Relaxed surfaces of Sr3Cu2O6 (I4/mmm)

Miller indices refer to the conventional cell with roughly a = 3.9 Å, c = 20.4 Å. A slab's termination, or an adsorbate's site, needn't be the most stable one. Unless it was free, the lattice is the bulk crystal's, which may come from another functional.

A (001) slab (4 Cu, 12 O and 6 Sr atoms), relaxed in r2SCAN:
22
Lattice="5.4362 0 0 0 5.4369 0 0 0 23.2118" pbc="T T F"
O 0 0 7.695
O 2.718 2.718 7.695
Sr 2.718 0 8.089
Sr 0 2.718 8.089
Cu 0 0 9.646
Cu 2.718 2.718 9.646
O 1.359 1.359 9.884
O 4.077 1.359 9.884
O 1.359 4.078 9.884
O 4.077 4.078 9.884
Sr 2.718 0 11.606
Sr 0 2.718 11.606
O 1.359 1.359 13.328
O 4.077 1.359 13.328
O 1.359 4.078 13.328
O 4.077 4.078 13.328
Cu 0 0 13.566
Cu 2.718 2.718 13.566
Sr 2.718 0 15.123
Sr 0 2.718 15.123
O 0 0 15.517
O 2.718 2.718 15.517

A (001) slab with O added as an adsorbate (8 Cu, 25 O and 12 Sr atoms, net moment 0.1 μB), relaxed in r2SCAN with the first 24 atoms held:
45
Lattice="5.4362 5.4369 0 -5.4362 5.4369 0 0 0 23.2118" pbc="T T F"
O 0 0 6.445
O -2.718 2.718 6.445
O 2.718 2.718 6.445
O 0 5.437 6.445
Sr 0 2.718 6.839
Sr -2.718 5.437 6.839
Sr 2.718 5.437 6.839
Sr 0 8.155 6.839
Cu 0 0 8.396
Cu -2.718 2.718 8.396
Cu 2.718 2.718 8.396
Cu 0 5.437 8.396
O -1.359 1.359 8.634
O 1.359 1.359 8.634
O -4.077 4.078 8.634
O -1.359 4.078 8.634
O 1.359 4.078 8.634
O 4.077 4.078 8.634
O -1.359 6.796 8.634
O 1.359 6.796 8.634
Sr 0 2.718 10.356
Sr -2.718 5.437 10.356
Sr 2.718 5.437 10.356
Sr 0 8.155 10.356
O -1.337 1.337 12.137
O 1.337 1.338 12.112
O -4.097 4.098 12.089
O -1.358 4.078 12.058
O 1.358 4.078 12.051
O 4.098 4.099 12.112
Cu -5.434 5.434 12.124
O -1.359 6.796 12.06
O 1.359 6.795 12.058
Cu -2.719 2.72 12.308
Cu 2.715 2.721 12.315
Cu 0.002 5.435 12.262
Sr -0.006 2.787 13.884
Sr -2.653 5.439 13.857
Sr 2.65 5.443 13.884
Sr -0.002 8.09 13.857
O -2.759 2.759 14.238
O 0.004 5.432 14.229
O 2.711 2.725 14.252
O -5.179 5.179 14.724
O -0.607 0.608 15.268

A (001) slab with O added as an adsorbate (8 Cu, 25 O and 12 Sr atoms, net moment 0.1 μB), relaxed in r2SCAN with the first 24 atoms held:
45
Lattice="5.4362 5.4369 0 -5.4362 5.4369 0 0 0 23.2118" pbc="T T F"
O 0 0 6.445
O -2.718 2.718 6.445
O 2.718 2.718 6.445
O 0 5.437 6.445
Sr 0 2.718 6.839
Sr -2.718 5.437 6.839
Sr 2.718 5.437 6.839
Sr 0 8.155 6.839
Cu 0 0 8.396
Cu -2.718 2.718 8.396
Cu 2.718 2.718 8.396
Cu 0 5.437 8.396
O -1.359 1.359 8.634
O 1.359 1.359 8.634
O -4.077 4.078 8.634
O -1.359 4.078 8.634
O 1.359 4.078 8.634
O 4.077 4.078 8.634
O -1.359 6.796 8.634
O 1.359 6.796 8.634
Sr 0 2.718 10.356
Sr -2.718 5.437 10.356
Sr 2.718 5.437 10.356
Sr 0 8.155 10.356
O -4.095 4.102 12.137
O -1.352 4.074 12.062
O 1.355 4.072 12.064
O 4.092 4.094 12.071
Cu 5.431 5.437 12.128
O -4.095 6.772 12.137
O -1.352 6.799 12.062
O 1.355 6.802 12.064
O 4.092 6.78 12.071
Cu -2.714 2.719 12.313
Cu 0.002 5.437 12.271
Cu -2.714 8.155 12.313
Sr 0.006 2.715 13.881
Sr -2.589 5.437 13.886
Sr 2.617 5.437 13.854
Sr 0.006 8.159 13.881
O -2.691 2.695 14.246
O 0.009 5.437 14.237
O -2.691 8.179 14.246
O 5.067 5.437 14.581
O -4.703 5.437 15.34

A (001) slab with O added as an adsorbate (8 Cu, 25 O and 12 Sr atoms), relaxed in r2SCAN with the first 24 atoms held:
45
Lattice="5.4362 5.4369 0 -5.4362 5.4369 0 0 0 23.2118" pbc="T T F"
O 0 0 6.445
O -2.718 2.718 6.445
O 2.718 2.718 6.445
O 0 5.437 6.445
Sr 0 2.718 6.839
Sr -2.718 5.437 6.839
Sr 2.718 5.437 6.839
Sr 0 8.155 6.839
Cu 0 0 8.396
Cu -2.718 2.718 8.396
Cu 2.718 2.718 8.396
Cu 0 5.437 8.396
O -1.359 1.359 8.634
O 1.359 1.359 8.634
O -4.077 4.078 8.634
O -1.359 4.078 8.634
O 1.359 4.078 8.634
O 4.077 4.078 8.634
O -1.359 6.796 8.634
O 1.359 6.796 8.634
Sr 0 2.718 10.356
Sr -2.718 5.437 10.356
Sr 2.718 5.437 10.356
Sr 0 8.155 10.356
Cu 0 0 12.078
O -4.095 4.1 12.097
O -1.356 4.077 12.073
O 1.356 4.077 12.073
O 4.095 4.1 12.097
O -4.095 6.773 12.097
O -1.356 6.797 12.073
O 1.356 6.797 12.073
O 4.095 6.773 12.097
Cu -2.718 2.718 12.312
Cu 2.718 2.718 12.312
Cu 0 5.437 12.281
Sr 0 2.739 13.884
Sr -2.655 5.437 13.863
Sr 2.655 5.437 13.863
Sr 0 8.135 13.884
O -2.718 2.718 14.249
O 2.718 2.718 14.249
O 0 5.437 14.239
O 0 0 14.588
O 0 0 15.934

A (001) slab with O added as an adsorbate (8 Cu, 25 O and 12 Sr atoms, net moment 0.5 μB), relaxed in r2SCAN with the first 24 atoms held:
45
Lattice="5.4362 5.4369 0 -5.4362 5.4369 0 0 0 23.2118" pbc="T T F"
O 0 0 6.445
O -2.718 2.718 6.445
O 2.718 2.718 6.445
O 0 5.437 6.445
Sr 0 2.718 6.839
Sr -2.718 5.437 6.839
Sr 2.718 5.437 6.839
Sr 0 8.155 6.839
Cu 0 0 8.396
Cu -2.718 2.718 8.396
Cu 2.718 2.718 8.396
Cu 0 5.437 8.396
O -1.359 1.359 8.634
O 1.359 1.359 8.634
O -4.077 4.078 8.634
O -1.359 4.078 8.634
O 1.359 4.078 8.634
O 4.077 4.078 8.634
O -1.359 6.796 8.634
O 1.359 6.796 8.634
Sr 0 2.718 10.356
Sr -2.718 5.437 10.356
Sr 2.718 5.437 10.356
Sr 0 8.155 10.356
O 1.369 1.369 12.017
O 4.072 4.073 12.028
O 4.057 6.806 12.049
O 1.369 9.494 12.049
Cu -2.715 2.721 12.127
O -1.35 4.087 12.11
Cu 0.008 0.008 12.198
O 1.336 4.111 12.178
Cu -0.003 5.434 12.161
O -1.325 6.773 12.178
Cu 2.714 2.715 12.314
O 1.349 6.786 12.251
Sr 2.878 5.403 13.839
Sr -0.034 8.315 13.839
Sr 0.014 2.586 13.871
Sr -2.85 5.451 13.871
O 5.422 5.423 14.21
O 2.738 2.739 14.258
O 2.586 8.023 14.57
O -1.269 4.168 15.342
O -2.224 3.213 15.75

A (001) slab with O2H added as an adsorbate (8 Cu, 1 H, 26 O and 12 Sr atoms, net moment 1 μB), relaxed in r2SCAN with the first 24 atoms held:
47
Lattice="5.4362 5.4369 0 -5.4362 5.4369 0 0 0 23.2118" pbc="T T F"
O 0 0 6.445
O -2.718 2.718 6.445
O 2.718 2.718 6.445
O 0 5.437 6.445
Sr 0 2.718 6.839
Sr -2.718 5.437 6.839
Sr 2.718 5.437 6.839
Sr 0 8.155 6.839
Cu 0 0 8.396
Cu -2.718 2.718 8.396
Cu 2.718 2.718 8.396
Cu 0 5.437 8.396
O -1.359 1.359 8.634
O 1.359 1.359 8.634
O -4.077 4.078 8.634
O -1.359 4.078 8.634
O 1.359 4.078 8.634
O 4.077 4.078 8.634
O -1.359 6.796 8.634
O 1.359 6.796 8.634
Sr 0 2.718 10.356
Sr -2.718 5.437 10.356
Sr 2.718 5.437 10.356
Sr 0 8.155 10.356
O 1.354 1.359 12.077
Cu -2.714 2.72 12.107
O -1.377 4.06 12.091
O 1.357 4.076 12.068
O 4.074 4.074 12.068
O -1.359 6.799 12.063
O 1.383 6.82 12.116
O 4.058 6.813 12.091
O 1.378 9.491 12.111
Cu 2.711 2.716 12.282
Cu -0.001 5.436 12.31
Cu 5.435 5.436 12.327
Sr 0.014 2.722 13.877
Sr 2.711 5.384 13.864
Sr -2.714 5.482 13.88
Sr -0.055 8.146 13.853
O 2.715 2.718 14.242
O -0.001 5.435 14.245
O 5.42 5.425 14.269
O 2.682 8.049 14.657
O -2.073 2.87 15.874
O -2.464 4.217 16.347
H -3.264 4 16.848

A (001) slab (8 Cu, 24 O and 12 Sr atoms), relaxed in r2SCAN with the first 24 atoms held:
44
Lattice="5.4362 5.4369 0 -5.4362 5.4369 0 0 0 23.2118" pbc="T T F"
O 0 0 6.445
O -2.718 2.718 6.445
O 2.718 2.718 6.445
O 0 5.437 6.445
Sr 0 2.718 6.839
Sr -2.718 5.437 6.839
Sr 2.718 5.437 6.839
Sr 0 8.155 6.839
Cu 0 0 8.396
Cu -2.718 2.718 8.396
Cu 2.718 2.718 8.396
Cu 0 5.437 8.396
O -1.359 1.359 8.634
O 1.359 1.359 8.634
O -4.077 4.078 8.634
O -1.359 4.078 8.634
O 1.359 4.078 8.634
O 4.077 4.078 8.634
O -1.359 6.796 8.634
O 1.359 6.796 8.634
Sr 0 2.718 10.356
Sr -2.718 5.437 10.356
Sr 2.718 5.437 10.356
Sr 0 8.155 10.356
O -1.359 1.359 12.078
O -4.077 4.077 12.078
O -1.36 4.077 12.077
O 1.359 4.077 12.078
O 4.077 4.077 12.077
O -4.077 6.796 12.077
O -1.359 6.796 12.078
O 1.359 6.795 12.078
Cu 0 0 12.317
Cu -2.718 2.718 12.314
Cu 2.718 2.718 12.315
Cu 0 5.436 12.317
Sr -0.001 2.718 13.878
Sr -2.718 5.436 13.877
Sr 2.718 5.438 13.877
Sr 0.001 8.155 13.877
O -5.435 5.436 14.269
O -0.001 5.435 14.269
O -2.718 8.154 14.269
O 2.718 8.153 14.269

A (001) slab (4 Cu, 12 O and 6 Sr atoms), relaxed in RPBE:
22
Lattice="5.5443 0 0 0 5.5409 0 0 0 23.48" pbc="T T F"
O 0 0 7.704
O 2.772 2.77 7.704
Sr 2.772 0 8.13
Sr 0 2.77 8.13
Cu 0 0 9.703
Cu 2.772 2.77 9.703
O 1.386 1.385 9.985
O 4.158 1.385 9.985
O 1.386 4.156 9.985
O 4.158 4.156 9.985
Sr 2.772 0 11.74
Sr 0 2.77 11.74
O 1.386 1.385 13.495
O 4.158 1.385 13.495
O 1.386 4.156 13.495
O 4.158 4.156 13.495
Cu 0 0 13.777
Cu 2.772 2.77 13.777
Sr 2.772 0 15.35
Sr 0 2.77 15.35
O 0 0 15.776
O 2.772 2.77 15.776

A (001) slab with N added as an adsorbate (4 Cu, 1 N, 12 O and 6 Sr atoms, net moment 2.9 μB), relaxed in RPBE with the first 12 atoms held:
23
Lattice="0 5.5409 0 -5.5443 0 0 0 0 23.48" pbc="T T F"
O 0 0 6.454
O -2.772 2.77 6.454
Sr -2.772 0 6.88
Sr 0 2.77 6.88
Cu 0 0 8.453
Cu -2.772 2.77 8.453
O -4.158 1.385 8.735
O -1.386 1.385 8.735
O -4.158 4.156 8.735
O -1.386 4.156 8.735
Sr -2.772 0 10.49
Sr 0 2.77 10.49
O -4.159 1.386 12.237
O -1.385 1.386 12.237
O -4.159 4.155 12.237
O -1.385 4.155 12.237
Cu 0 0 12.518
Cu -2.772 2.77 12.517
Sr -2.772 0 14.133
Sr 0 2.77 14.112
O 0 0 14.497
O -2.772 2.77 14.503
N -2.772 0 17.24

A (001) slab with N added as an adsorbate (4 Cu, 1 N, 12 O and 6 Sr atoms, net moment 0.3 μB), relaxed in RPBE with the first 12 atoms held:
23
Lattice="0 5.5409 0 -5.5443 0 0 0 0 23.48" pbc="T T F"
O 0 0 6.454
O -2.772 2.77 6.454
Sr -2.772 0 6.88
Sr 0 2.77 6.88
Cu 0 0 8.453
Cu -2.772 2.77 8.453
O -4.158 1.385 8.735
O -1.386 1.385 8.735
O -4.158 4.156 8.735
O -1.386 4.156 8.735
Sr -2.772 0 10.49
Sr 0 2.77 10.49
Cu -5.542 5.539 12.336
O -4.156 1.389 12.394
O -1.39 1.387 12.429
Cu -2.774 2.772 12.367
O -1.389 4.153 12.396
O -4.155 4.154 12.496
Sr -2.76 0.01 13.968
Sr -0.009 2.757 13.968
N -0.432 0.428 15.581
O -4.715 0.713 15.623
O -0.723 4.708 15.622

A (001) slab (8 Cu, 24 O and 12 Sr atoms), relaxed in r2SCAN:
44
Lattice="5.4362 0 0 0 5.4369 0 0 0 33.1483" pbc="T T F"
O 0 0 7.694
O 2.718 2.718 7.694
Sr 2.718 0 8.089
Sr 0 2.718 8.089
Cu 0 0 9.645
Cu 2.718 2.718 9.645
O 1.359 1.359 9.879
O 4.077 1.359 9.879
O 1.359 4.078 9.879
O 4.077 4.078 9.879
Sr 2.718 0 11.616
Sr 0 2.718 11.616
O 1.359 1.359 13.31
O 4.077 1.359 13.31
O 1.359 4.078 13.31
O 4.077 4.078 13.31
Cu 0 0 13.572
Cu 2.718 2.718 13.572
Sr 2.718 0 15.167
Sr 0 2.718 15.167
O 0 0 15.512
O 2.718 2.718 15.512
O 2.718 0 17.636
O 0 2.718 17.636
Sr 0 0 17.981
Sr 2.718 2.718 17.981
Cu 2.718 0 19.577
Cu 0 2.718 19.577
O 1.359 1.359 19.838
O 4.077 1.359 19.838
O 1.359 4.078 19.838
O 4.077 4.078 19.838
Sr 0 0 21.532
Sr 2.718 2.718 21.532
O 1.359 1.359 23.269
O 4.077 1.359 23.269
O 1.359 4.078 23.269
O 4.077 4.078 23.269
Cu 2.718 0 23.504
Cu 0 2.718 23.504
Sr 0 0 25.059
Sr 2.718 2.718 25.059
O 2.718 0 25.454
O 0 2.718 25.454

A (314) slab (20 Cu, 60 O and 30 Sr atoms, net moment 0.4 μB), relaxed in r2SCAN:
110
Lattice="10.3015 0 0 1.4343 12.072 0 0 0 27.4529" pbc="T T F"
O 1.694 8.708 7.932
Cu 2.834 10.12 8.083
O 1.605 2.708 8.202
O 4.521 10.643 8.348
Sr 9.57 1.451 8.436
Sr 3.477 4.42 8.376
O 9.043 11.742 8.699
O 5.865 4.338 8.934
Cu 1.985 7.194 8.932
Sr 6.807 10.344 8.939
O 9.421 3.847 9.23
Cu 7.596 3.898 9.292
O 1.47 5.431 9.307
O 1.979 11.387 9.257
Sr 2.709 0.831 9.387
O 3.754 6.843 9.447
Sr 10.275 9.76 9.512
O 7.556 2.067 9.787
O 8.188 8.197 9.756
Cu 1.068 3.529 9.878
O 5.031 0.506 10.068
Sr 6.072 6.61 10.086
Cu 6.966 0.372 10.275
O 0.554 1.693 10.547
O 2.98 3.31 10.535
Sr 9.642 6.125 10.59
O 1.303 7.844 10.616
Sr 3.496 9.327 10.681
O 7.555 4.718 11.013
O 8.297 10.598 10.968
Sr 5.404 2.954 11.146
O 5.83 9.099 11.082
Cu 1.865 11.983 11.181
Cu 7.725 8.844 11.48
Sr 2.684 5.742 11.648
O 1.237 10.232 11.712
O 3.73 11.738 11.703
O 0.564 4.251 11.785
Sr 8.898 2.662 11.884
O 6.897 1.014 12.14
O 7.6 7.044 12.162
O 5.094 5.557 12.266
Cu 1.137 8.435 12.419
Sr 6.166 11.505 12.361
Sr 1.976 2.237 12.747
Cu 6.964 5.307 12.721
O 10.156 0.624 12.899
O 10.854 6.678 12.909
O 3.043 8.232 12.915
Sr 9.575 11.113 13.126
O 6.862 3.476 13.321
O 7.604 9.48 13.311
O 4.391 1.926 13.397
Sr 5.467 7.908 13.513
Cu 10.742 4.847 13.589
Cu 6.275 1.702 13.864
Sr 2.683 10.713 13.94
O 10.156 3.073 14.132
O 2.325 4.624 14.056
O 10.847 9.141 14.142
Sr 8.877 7.508 14.327
O 5.107 10.39 14.538
O 7.597 11.943 14.544
O 6.861 5.925 14.554
Cu 10.053 1.242 14.732
Sr 4.74 4.312 14.706
Cu 7.013 10.186 15.034
Sr 1.984 7.116 15.092
O 1.621 0.992 15.187
O 10.121 5.536 15.313
O 10.851 11.577 15.291
Sr 8.119 3.887 15.568
O 6.152 2.298 15.668
O 4.421 6.883 15.749
O 6.913 8.389 15.741
Sr 4.031 0.807 15.805
Cu 10.726 9.777 15.973
Sr 1.311 3.595 16.307
Cu 6.285 6.638 16.272
O 9.462 1.831 16.439
O 2.32 9.522 16.371
O 10.155 8.023 16.485
Sr 4.654 9.294 16.772
O 6.847 10.777 16.837
Sr 7.375 0.425 16.863
O 3.736 3.239 16.918
O 6.162 4.856 16.906
Cu 10.051 6.177 17.178
O 1.685 6.043 17.385
Sr 2.078 12.011 17.367
Cu 5.647 3.021 17.575
O 9.461 4.482 17.666
O 10.264 10.424 17.696
Sr 8.176 8.861 17.941
O 4.396 11.778 18.005
O 5.245 1.118 18.146
Sr 4.006 5.718 18.066
O 7.596 2.702 18.223
Cu 9.422 2.651 18.161
O 6.172 7.234 18.195
O 0.85 2.211 18.519
Sr 1.343 8.277 18.514
Cu 6.165 11.428 18.52
O 9.408 6.879 18.754
Sr 7.447 5.098 19.017
Sr 3.239 2.129 19.077
O 3.629 7.979 19.105
O 5.111 3.841 19.251
Cu 5.317 8.501 19.37
O 6.456 9.913 19.521

A (316) slab (20 Cu, 60 O and 30 Sr atoms, net moment 0.9 μB), relaxed in r2SCAN:
110
Lattice="11.6482 0 0 -5.0747 11.046 0 0 0 28.8798" pbc="T T F"
O 8.632 6.406 7.925
Cu -1.492 5.435 8.148
O 0.251 5.276 8.48
Cu -3.34 7.898 8.992
O 9.647 4.012 9.286
Sr 7.125 4.727 9.254
O 7.061 9.348 9.282
O 4.775 5.655 9.387
Sr 2.248 6.238 9.394
Sr 0.422 3.029 9.529
O -1.761 8.41 9.856
Cu 6.487 10.941 10.055
O 10.29 1.372 10.278
O 2.49 3.974 10.441
Sr 5.289 7.856 10.406
O 2.8 8.653 10.382
O 5.422 3.36 10.456
O 7.66 6.837 10.498
Sr 0.285 9.404 10.565
O 1.377 0.842 10.734
Sr -1.424 6.09 10.845
Cu 4.316 4.711 10.905
Cu 9.522 3.047 11.025
O 0.717 7.005 11.447
Sr 3.574 1.761 11.482
Sr 3.4 10.942 11.481
O 6.008 0.651 11.557
O 8.308 4.47 11.577
O 3.564 6.321 11.599
O 5.801 10.041 11.641
Sr -3.3 9.226 11.719
O -0.5 3.789 11.807
Cu 2.384 7.789 12.051
Cu 7.559 6.141 12.268
Sr 6.561 2.967 12.649
O -1.185 10.112 12.572
O 8.974 2.066 12.693
O 4.171 3.945 12.71
Sr 1.65 4.767 12.719
O 6.41 7.647 12.711
O 1.62 9.422 12.709
Sr -0.14 1.305 12.812
O -2.417 6.916 13.005
Cu 0.472 10.92 13.196
Cu 5.683 9.308 13.394
O 1.987 2.269 13.711
O 4.771 1.556 13.845
O 4.49 10.746 13.817
O 7.035 5.209 13.872
Sr 4.674 6.157 13.873
O 2.27 7.068 13.856
Sr -0.262 7.908 13.859
Sr 9.573 4.368 13.971
O -4.289 10.082 14.068
Cu 3.645 3.025 14.375
Cu 8.866 1.386 14.504
O 0.078 5.376 14.812
Sr 2.938 0.044 14.909
O 7.741 2.856 15.034
Sr 7.698 7.55 15.021
O 5.167 8.39 15.024
Sr 2.762 9.301 15.007
O 0.402 10.248 15.008
O 2.947 4.712 15.063
O 10.524 2.143 15.169
Cu 1.754 6.15 15.486
Cu 6.964 4.538 15.684
O -1.795 8.542 15.875
Sr 1.003 3.106 16.068
O 8.34 0.467 16.17
Sr 5.95 1.445 16.231
O 3.537 2.346 16.187
O 5.816 6.036 16.171
O 1.027 7.811 16.169
Sr 5.786 10.691 16.161
O 8.622 5.346 16.307
Cu -0.122 9.317 16.612
Cu 5.053 7.669 16.828
O 1.363 0.623 17.073
O 1.636 5.417 17.239
Sr -0.911 6.232 17.161
O 6.503 3.761 17.323
O 3.872 9.137 17.281
O -0.872 10.988 17.303
Sr 8.937 2.651 17.398
Sr 4.036 4.516 17.399
O 6.72 8.452 17.433
Cu 2.989 1.365 17.855
Sr -2.788 9.368 18.035
Cu 3.12 10.747 17.975
O -0.514 3.57 18.146
Sr 7.151 6.054 18.315
O 10.021 0.438 18.439
O 7.089 1.052 18.424
O -0.224 8.621 18.382
O 4.636 6.805 18.498
Sr 2.147 7.602 18.474
O 2.221 3.04 18.602
Cu 0.95 4.517 18.825
O -2.451 7.048 19.024
Sr 0.441 1.383 19.351
Sr 5.189 9.22 19.486
O 2.661 9.803 19.493
O 2.864 0.4 19.594
O 0.375 6.11 19.598
Sr 0.311 10.731 19.626
Cu -0.872 7.56 19.888
O -4.463 10.182 20.399
Cu -2.719 10.023 20.732
O -1.196 9.052 20.955

A (318) slab (20 Cu, 60 O and 30 Sr atoms, net moment 1.1 μB), relaxed in r2SCAN:
110
Lattice="11.6482 0 0 -3.8068 11.5455 0 0 0 27.8641" pbc="T T F"
O 10.198 1.075 7.822
Cu 10.64 2.81 8.159
O 0.158 4.072 8.625
Sr -2.012 9.794 8.691
O 3.277 10.581 8.824
Cu 6.987 11.249 8.881
Sr 7.863 1.25 8.978
O 7.192 9.301 9.036
O 9.197 3.469 9.218
Sr -1.347 5.755 9.639
Cu 1.739 10.568 9.704
O 0.793 0.149 9.78
O 5.511 0.841 9.828
Sr 2.154 4.673 9.826
O -0.07 10.316 9.766
Cu 7.663 7.662 9.912
O 3.556 6.833 10.004
Sr 4.652 9.088 9.996
O 7.789 5.793 10.172
O -2.209 8.106 10.405
O 5.819 11.513 10.387
Sr 3.057 0.913 10.818
O 0.665 6.471 10.759
Sr -0.703 2.211 10.864
Cu 8.305 3.979 10.876
O 2.244 9.045 10.911
O 4.067 3.343 11.03
Sr 5.345 5.567 11.151
O 8.338 2.08 11.363
Cu 2.38 7.2 11.382
O 6.486 7.919 11.458
O 1.345 3.042 11.746
O 9.919 4.513 11.821
Sr -0.192 8.887 11.794
Sr 7.677 10.239 11.763
Cu 8.837 0.334 12.053
O 2.905 5.484 12.144
Sr 5.908 1.921 12.173
O 0.912 11.256 12.343
O 7.083 4.245 12.389
O 5.133 9.99 12.461
Cu 3.024 3.576 12.569
Sr 8.346 6.56 12.769
O -1.864 10.929 12.877
O 10.536 0.886 12.961
Sr 0.392 5.263 12.978
Cu 5.699 8.268 13.148
O 3.521 1.818 13.245
O 1.647 7.619 13.159
Sr 2.742 9.875 13.339
O 7.664 0.615 13.549
O 5.818 6.396 13.493
Sr 8.925 2.949 13.805
Cu -0.174 11.494 13.751
O -1.213 7.291 13.866
O 7.381 8.825 13.998
Sr 1.05 1.621 14.059
Cu 6.342 4.622 14.113
O 2.311 3.956 14.315
O 0.35 9.72 14.371
Sr 3.426 6.241 14.525
O 6.454 2.753 14.619
Cu 0.469 7.849 14.717
O 4.521 8.497 14.705
O -0.561 3.684 14.903
Sr 5.776 10.853 14.886
O 8.032 5.187 14.987
Sr -2.178 9.556 15.096
Cu 6.951 0.995 15.296
O 1.035 6.126 15.403
O 2.892 0.326 15.475
O 5.256 4.861 15.521
Sr 4.067 2.65 15.691
O 3.263 10.632 15.72
Cu 1.138 4.236 15.811
O 0.056 0.057 16.043
O 8.63 1.529 16.118
Sr -1.509 5.877 16.101
Sr 6.36 7.229 16.07
O -0.318 8.198 16.406
O 1.637 2.491 16.501
Cu 3.788 8.916 16.482
Sr 0.823 10.55 16.713
O 5.908 1.228 16.834
Cu 1.67 0.592 16.989
Sr 10.678 2.36 17
Sr 6.918 3.658 17.046
O 3.924 7.071 16.953
O 5.503 9.645 17.105
O 0.349 4.603 17.477
O 8.377 8.01 17.459
O -1.621 10.323 17.692
Sr 1.516 7.028 17.868
O 2.612 9.283 17.86
O 4.464 3.73 18.036
Cu -1.495 8.454 17.952
Sr 4.014 11.443 18.038
O 9.182 4.421 18.084
O 6.238 5.8 18.098
Cu 4.429 5.548 18.16
Sr 7.515 10.361 18.225
O 0.778 1.101 18.646
O -1.024 6.816 18.828
Sr 2.112 3.321 18.886
Cu -0.819 4.867 18.984
O 2.891 5.536 19.04
O 9.816 0.499 19.24
Sr 8.18 6.323 19.174
Cu 10.983 1.76 19.706
O -0.223 3.496 20.042

A (101) slab (12 Cu, 36 O and 18 Sr atoms), relaxed in r2SCAN:
66
Lattice="7.6884 0 0 -1.9218 10.1207 0 0 0 26.0725" pbc="T T F"
O 0.001 2.08 7.645
O 3.845 2.08 7.645
Cu 1.925 2.471 7.861
Cu 5.769 2.471 7.861
O 1.925 4.214 8.485
O 5.77 4.214 8.485
Sr 1.922 6.544 8.821
Sr 5.766 6.544 8.821
O -0.001 8.325 8.899
O 3.843 8.325 8.899
Sr 1.923 10.115 9.145
Sr 5.767 10.115 9.145
O 1.923 1.581 9.6
O 5.767 1.581 9.6
Sr 0.002 3.49 9.979
Sr 3.846 3.49 9.979
O -0.003 5.938 10.463
O 3.841 5.938 10.463
Cu -0.001 7.88 10.763
Cu 3.843 7.88 10.763
O 1.921 8.098 10.807
O 5.765 8.098 10.807
O 0.001 1.252 11.435
O 3.845 1.252 11.435
Cu 1.922 1.521 11.514
Cu 5.767 1.521 11.514
O 1.922 3.432 11.934
O 5.766 3.432 11.934
Sr 1.921 5.907 12.4
Sr 5.766 5.907 12.4
O -0.001 7.74 12.692
O 3.844 7.74 12.692
Sr 1.922 9.391 13.036
Sr 5.766 9.391 13.036
O 1.922 0.92 13.38
O 5.766 0.92 13.38
Sr 0 2.754 13.672
Sr 3.844 2.754 13.672
O -0.001 5.228 14.138
O 3.843 5.228 14.138
Cu -0.001 7.139 14.558
Cu 3.843 7.139 14.558
O 1.921 7.408 14.637
O 5.765 7.408 14.637
O 0.001 0.562 15.266
O 3.845 0.562 15.266
Cu 1.922 0.781 15.309
Cu 5.766 0.781 15.309
O 1.925 2.722 15.609
O 5.769 2.722 15.609
Sr 1.92 5.171 16.094
Sr 5.764 5.171 16.094
O -0.001 7.079 16.473
O 3.843 7.079 16.473
Sr 1.921 8.666 16.928
Sr 5.765 8.666 16.928
O 1.922 0.335 17.173
O 5.767 0.335 17.173
Sr 0 2.117 17.252
Sr 3.844 2.117 17.252
O -0.004 4.446 17.588
O 3.84 4.446 17.588
Cu -0.003 6.189 18.212
Cu 3.841 6.189 18.212
O 1.92 6.581 18.428
O 5.764 6.581 18.428

A (110) slab (8 Cu, 24 O and 12 Sr atoms), relaxed in r2SCAN:
44
Lattice="5.4362 0 0 -2.7181 9.9365 0 0 0 26.2737" pbc="T T F"
O 1.332 1.794 7.909
O 1.387 8.144 7.909
Sr 0 0 8.907
Cu 2.561 2.096 9.13
Cu 0.158 7.84 9.13
Sr -0.023 3.624 9.185
Sr 2.741 6.313 9.185
O 2.821 3.941 9.299
O -0.102 5.996 9.3
O 4.1 1.62 10.229
O -1.381 8.317 10.229
O 1.307 1.717 10.53
O 1.412 8.219 10.53
Sr 2.718 0 11.721
Cu -0.078 1.932 11.777
Sr 2.68 3.564 11.833
O -0.033 3.883 11.796
O 2.752 6.054 11.796
Sr 0.038 6.372 11.833
Cu 2.796 8.005 11.777
O 3.949 1.687 13.097
O -1.231 8.249 13.098
O 1.231 1.687 13.176
O 1.487 8.249 13.176
Sr -0.038 3.564 14.441
Sr 2.756 6.372 14.441
Cu 2.64 1.932 14.497
O 2.685 3.883 14.478
O 0.033 6.053 14.478
Cu 0.078 8.004 14.497
Sr 0 0 14.553
O 4.024 1.717 15.744
O -1.307 8.219 15.744
O 1.381 1.62 16.045
O 1.337 8.317 16.045
O 0.102 3.941 16.974
O 2.615 5.996 16.974
Cu -0.158 2.096 17.144
Sr 2.695 3.624 17.089
Sr 0.023 6.312 17.089
Cu 2.875 7.84 17.144
Sr 2.718 0 17.367
O 4.05 1.793 18.364
O -1.332 8.143 18.364
